Relaxed structures: Fm-3m CoO(100) on Pm-3m BaSnO3(100)

2 cells of CoO(100) on 2 of BaSnO3(100), with [011] along [011]; the film is strained by −2.1% and −2.2% in the plane and +1.6% along its normal. The learned potential PET-MAD placed the film on the substrate, for up to three pairs of terminations. DFT then relaxed up to 6 Å on each side of the interface, with the rest of the substrate held and the rest of the film rigid, and the same atoms of each slab alone.

The interface (10 Ba, 44 Co, 74 O and 10 Sn atoms), relaxed in r2SCAN+rVV10:
138
Lattice="4.1233 4.1233 0 -4.1233 4.1233 0 0 0 56" pbc="T T F"
O 2.059 2.06 6.98
O 2.059 6.183 6.98
Ba -4.122 4.122 7.104
Ba 0.001 4.122 7.104
O 0 2.06 9.04
O -2.061 4.122 9.041
O 2.062 4.122 9.041
Sn -2.063 6.183 9.019
O 0 6.183 9.04
Sn 2.061 6.183 9.019
O -2.063 2.062 11.09
O 2.061 2.062 11.09
Ba -0.003 4.12 11.119
Ba 4.121 4.12 11.119
Sn -2.062 2.062 13.153
O 0 2.062 13.153
Sn 2.062 2.062 13.153
O -2.062 4.123 13.153
O 2.062 4.123 13.153
O 0 6.185 13.153
Ba 0 0 15.215
O -2.062 2.062 15.215
O 2.062 2.062 15.215
Ba 0 4.123 15.215
Sn -2.062 2.062 17.276
O 0 2.062 17.276
Sn 2.062 2.062 17.276
O -2.062 4.123 17.276
O 2.062 4.123 17.276
O 0 6.185 17.276
Ba 0 0 19.338
O -2.062 2.062 19.338
O 2.062 2.062 19.338
Ba 0 4.123 19.338
Sn -2.061 2.063 21.39
O 0.001 2.062 21.413
Sn 2.062 2.063 21.389
O -2.06 4.124 21.412
O 2.062 4.124 21.413
O 0.001 6.186 21.412
O -2.06 6.186 23.45
Ba 0.001 0.002 23.497
O -2.06 2.063 23.451
Ba 0.001 4.125 23.497
Sn -2.06 2.065 25.473
Sn 2.062 2.065 25.469
O 0.003 2.06 25.551
O -2.056 4.124 25.552
O 2.069 4.125 25.551
O 0.004 6.184 25.552
O -2.055 2.062 27.577
O -2.057 6.187 27.569
Co 0.003 2.06 27.7
Co -2.053 4.128 27.699
Co 2.071 4.127 27.7
Co 0.001 6.184 27.699
O -4.108 4.116 27.865
O 0.014 4.117 27.863
Co 0.004 0.005 29.898
Co -2.055 2.064 29.907
O 0.004 2.066 29.896
O -2.057 4.128 29.893
Co 0.005 4.128 29.893
O 2.067 4.129 29.896
Co -2.054 6.186 29.905
O 0.004 6.189 29.893
Co -0.003 2.073 32.047
Co -2.062 4.137 32.047
Co 2.061 4.136 32.047
Co -0.003 6.196 32.047
O 0 0.01 32.054
O -2.064 2.074 32.06
O 2.06 2.073 32.061
O 0 4.133 32.05
Co -0.01 0.021 34.207
Co -2.072 2.082 34.207
O -0.01 2.082 34.207
Co 2.051 2.082 34.207
O -2.072 4.144 34.207
Co -0.01 4.144 34.207
O 2.051 4.144 34.207
O -0.01 6.206 34.207
O -0.013 0.023 36.348
O -2.075 2.085 36.348
Co -0.013 2.085 36.348
O 2.049 2.085 36.348
Co -2.074 4.147 36.348
O -0.013 4.147 36.348
Co 2.049 4.147 36.348
Co -0.013 6.208 36.348
Co -0.016 0.026 38.488
Co -2.077 2.088 38.488
O -0.015 2.088 38.488
Co 2.046 2.088 38.488
O -2.077 4.149 38.488
Co -0.015 4.149 38.488
O 2.046 4.149 38.488
O -0.015 6.211 38.488
O -0.018 0.029 40.629
O -2.08 2.09 40.629
Co -0.018 2.09 40.629
O 2.043 2.09 40.629
Co -2.08 4.152 40.629
O -0.018 4.152 40.629
Co 2.043 4.152 40.629
Co -0.018 6.213 40.629
Co -0.021 0.031 42.769
Co -2.082 2.093 42.769
O -0.021 2.093 42.769
Co 2.041 2.093 42.769
O -2.082 4.154 42.769
Co -0.021 4.155 42.769
O 2.041 4.154 42.769
O -0.021 6.216 42.769
O -0.021 0.03 44.869
O -2.083 2.091 44.869
Co -0.021 2.091 44.887
O 2.041 2.092 44.869
Co -2.083 4.153 44.887
O -0.021 4.153 44.869
Co 2.041 4.153 44.887
Co -0.021 6.215 44.887
Co -0.022 0.029 46.998
Co -2.083 2.091 46.998
O -0.022 2.09 46.979
Co 2.04 2.09 46.998
O -2.084 4.152 46.978
Co -0.022 4.152 46.998
O 2.04 4.152 46.979
O -0.022 6.214 46.978
O -0.021 0.028 49.116
O -2.083 2.09 49.117
Co -0.021 2.089 49.104
O 2.04 2.09 49.116
Co -2.083 4.151 49.104
O -0.021 4.151 49.117
Co 2.04 4.151 49.104
Co -0.021 6.213 49.104

The strained slab of Fm-3m CoO(100) alone (44 Co and 44 O atoms), relaxed in r2SCAN+rVV10:
88
Lattice="4.1233 4.1233 0 -4.1233 4.1233 0 0 0 34.56" pbc="T T F"
O -2.04 2.049 6.566
Co 0.032 2.038 6.582
O -4.102 4.111 6.566
Co -2.03 4.1 6.582
O 0.021 4.111 6.566
Co 2.094 4.1 6.582
O -2.04 6.172 6.566
Co 0.032 6.162 6.582
Co 0 0.011 8.705
Co -2.062 2.072 8.705
O -0.001 2.074 8.722
Co 2.062 2.072 8.705
O -2.063 4.135 8.722
Co 0 4.134 8.705
O 2.061 4.135 8.722
O -0.001 6.197 8.722
O 0.004 0.009 10.858
O -2.057 2.07 10.858
Co 0.004 2.07 10.857
O 2.066 2.07 10.858
Co -2.058 4.132 10.857
O 0.004 4.132 10.858
Co 2.066 4.132 10.857
Co 0.004 6.194 10.857
Co 0.006 0.008 12.997
Co -2.055 2.069 12.997
O 0.006 2.069 12.997
Co 2.068 2.069 12.997
O -2.055 4.131 12.997
Co 0.006 4.131 12.997
O 2.068 4.131 12.997
O 0.006 6.192 12.997
O 0.004 0.01 15.138
O -2.058 2.072 15.138
Co 0.004 2.072 15.138
O 2.065 2.072 15.138
Co -2.058 4.133 15.138
O 0.004 4.133 15.138
Co 2.065 4.133 15.138
Co 0.004 6.195 15.138
Co 0.001 0.013 17.278
Co -2.061 2.074 17.278
O 0.001 2.074 17.278
Co 2.063 2.074 17.278
O -2.061 4.136 17.278
Co 0.001 4.136 17.278
O 2.063 4.136 17.278
O 0.001 6.198 17.278
O -0.002 0.015 19.419
O -2.063 2.077 19.419
Co -0.002 2.077 19.419
O 2.06 2.077 19.419
Co -2.063 4.139 19.419
O -0.002 4.139 19.419
Co 2.06 4.139 19.419
Co -0.002 6.2 19.419
Co -0.004 0.018 21.56
Co -2.066 2.08 21.56
O -0.004 2.08 21.56
Co 2.057 2.08 21.56
O -2.066 4.141 21.56
Co -0.004 4.141 21.56
O 2.057 4.141 21.56
O -0.004 6.203 21.56
O -0.005 0.017 23.659
O -2.066 2.078 23.659
Co -0.004 2.078 23.677
O 2.057 2.079 23.659
Co -2.066 4.14 23.677
O -0.005 4.14 23.659
Co 2.057 4.14 23.677
Co -0.004 6.202 23.677
Co -0.005 0.015 25.788
Co -2.067 2.077 25.788
O -0.005 2.077 25.769
Co 2.056 2.077 25.788
O -2.068 4.139 25.769
Co -0.005 4.139 25.788
O 2.057 4.139 25.769
O -0.006 6.201 25.769
O -0.005 0.015 27.906
O -2.067 2.076 27.908
Co -0.005 2.076 27.895
O 2.057 2.076 27.906
Co -2.066 4.138 27.894
O -0.005 4.138 27.908
Co 2.057 4.138 27.895
Co -0.005 6.199 27.894
